Relaxed surfaces of Ag2CdGeTe4 (I-4)

Miller indices refer to the conventional cell with roughly a = 6.5 Å, c = 12.8 Å. A slab's termination, or an adsorbate's site, needn't be the most stable one. Unless it was free, the lattice is the bulk crystal's, which may come from another functional.

A (110) slab (12 Ag, 6 Cd, 6 Ge and 24 Te atoms), relaxed in r2SCAN+rVV10 with the first 24 atoms held:
48
Lattice="8.9423 0 0 0 12.2591 0 0 0 27.8134" pbc="T T F"
Te 6.74 4.531 11.554
Te 2.269 10.661 11.554
Cd 0 0 11.671
Ag 4.471 0 11.671
Ag 0 6.13 11.671
Cd 4.471 6.13 11.671
Te 2.202 4.531 11.788
Te 6.673 10.661 11.788
Te 0.117 1.598 13.94
Te 4.354 1.598 13.873
Ge 2.236 3.065 13.907
Ag 6.707 3.065 13.907
Te 4.588 7.728 13.94
Te 8.825 7.728 13.873
Ag 2.236 9.194 13.907
Ge 6.707 9.194 13.907
Te 2.269 4.531 16.025
Te 6.74 10.661 16.025
Ag 0 0 16.142
Cd 4.471 0 16.142
Cd 0 6.13 16.142
Ag 4.471 6.13 16.142
Te 6.673 4.531 16.259
Te 2.202 10.661 16.259
Te 2.76 10.561 7.193
Te 6.389 4.257 7.267
Ag 0.927 12.219 8.012
Cd 8.132 5.968 8.259
Te 4.797 1.017 9.062
Te 4.225 7.306 9.103
Ge 2.506 9.254 9.328
Te 0.041 1.879 9.543
Ge 6.538 2.886 9.455
Te 0.117 8.053 9.603
Ag 6.34 8.702 9.93
Ag 2.849 2.419 10.2
Ag 6.094 8.549 17.613
Ag 2.603 2.572 17.884
Te 8.826 1.923 18.211
Te 8.901 8.008 18.271
Ge 2.405 9.016 18.359
Ge 6.436 3.124 18.485
Te 4.717 1.176 18.71
Te 4.145 7.146 18.751
Cd 0.811 12.097 19.554
Ag 8.015 6.089 19.802
Te 2.553 10.387 20.546
Te 6.182 4.431 20.62

A (102) slab (10 Ag, 5 Cd, 5 Ge and 20 Te atoms), relaxed in r2SCAN+rVV10 with the first 8 atoms held:
40
Lattice="6.3232 0 0 0 17.6129 0 0 0 23.4117" pbc="T T F"
Te 1.64 6.362 11.601
Ag 0 4.129 11.722
Ag 0 8.533 11.722
Te 1.475 10.823 11.729
Ge 0 12.936 11.722
Te 1.522 15.015 11.749
Cd 0 17.339 11.722
Te 1.687 1.931 11.811
Te 1.771 10.999 6.739
Te 1.499 2.124 6.765
Te 1.942 15.637 7.108
Te 1.88 6.522 7.324
Ag 0.502 8.914 7.883
Ag 0.864 13.282 7.867
Cd 0.354 4.344 8.019
Ge 0.786 0.047 8.054
Ag 2.77 1.84 9.231
Cd 2.877 10.883 9.221
Te 4.879 17.477 9.292
Ge 3.243 6.444 9.512
Te 4.663 8.607 9.541
Te 4.983 12.893 9.495
Ag 3.15 14.934 9.492
Te 4.476 4.11 9.615
Te 4.709 13.193 13.779
Ge 3.25 1.813 13.988
Te 4.761 3.956 13.991
Cd 3.117 6.178 13.993
Te 4.718 8.588 13.98
Ag 3.13 10.941 13.955
Te 4.608 17.214 13.957
Ag 2.536 15.241 14.297
Ge 0.405 8.577 15.499
Ag 0.62 4.063 15.583
Cd 0.458 13.166 15.586
Ag 0.534 17.1 15.57
Te 1.959 1.812 16.177
Te 1.588 10.626 16.309
Te 1.546 6.479 16.357
Te 1.819 15.057 16.895

A (102) slab (16 Ag, 8 Cd, 8 Ge and 32 Te atoms), relaxed in r2SCAN+rVV10 with the first 19 atoms held:
64
Lattice="6.3232 0 0 0 17.6129 0 0 0 30.0134" pbc="T T F"
Te 1.522 15.015 11.749
Te 1.687 1.931 11.811
Te 4.801 12.898 13.802
Ge 3.162 1.859 13.923
Te 4.683 3.939 13.949
Cd 3.162 6.263 13.923
Ag 3.162 10.666 13.923
Ag 3.162 15.069 13.923
Te 4.636 17.359 13.929
Te 4.849 8.468 14.011
Te 1.64 1.821 16.002
Ag 0 3.993 16.123
Te 1.475 6.282 16.13
Ge 0 8.396 16.123
Cd 0 12.799 16.123
Ag 0 17.202 16.123
Te 1.522 10.475 16.15
Te 1.687 15.004 16.212
Te 4.801 8.358 18.203
Te 1.703 11.012 6.653
Te 1.491 2.136 6.79
Te 1.923 15.628 7.051
Te 1.88 6.53 7.269
Ag 0.478 8.909 7.826
Ag 0.829 13.284 7.83
Ge 0.777 0.032 8.024
Cd 0.326 4.387 7.989
Cd 2.901 10.855 9.083
Ag 2.814 1.831 9.224
Te 4.866 17.434 9.261
Ge 3.193 6.458 9.495
Te 4.655 8.6 9.509
Te 4.961 12.913 9.47
Ag 3.07 14.916 9.459
Te 4.456 4.132 9.586
Te 1.6 6.406 11.574
Te 1.608 10.859 11.637
Ag 6.305 4.152 11.672
Ag 6.32 8.659 11.682
Ge 6.319 12.891 11.68
Cd 6.27 17.326 11.7
Ag 3.239 6.05 18.293
Cd 3.107 1.685 18.43
Ag 3.12 10.532 18.369
Te 4.618 12.828 18.388
Ge 3.112 14.974 18.385
Te 4.742 17.009 18.421
Te 4.909 3.846 18.483
Te 1.585 5.914 20.524
Te 1.535 15.176 20.464
Cd 6.28 8.137 20.599
Te 1.536 10.564 20.631
Ag 6.275 12.92 20.624
Te 1.449 1.609 20.684
Ge 0.04 3.803 20.685
Ag 5.708 17.245 20.982
Ge 3.565 10.537 22.129
Ag 3.688 5.998 22.201
Ag 3.723 1.51 22.283
Cd 3.629 15.139 22.254
Te 5.13 3.841 22.912
Te 4.683 8.416 22.945
Te 4.735 12.587 22.971
Te 4.974 17.033 23.572
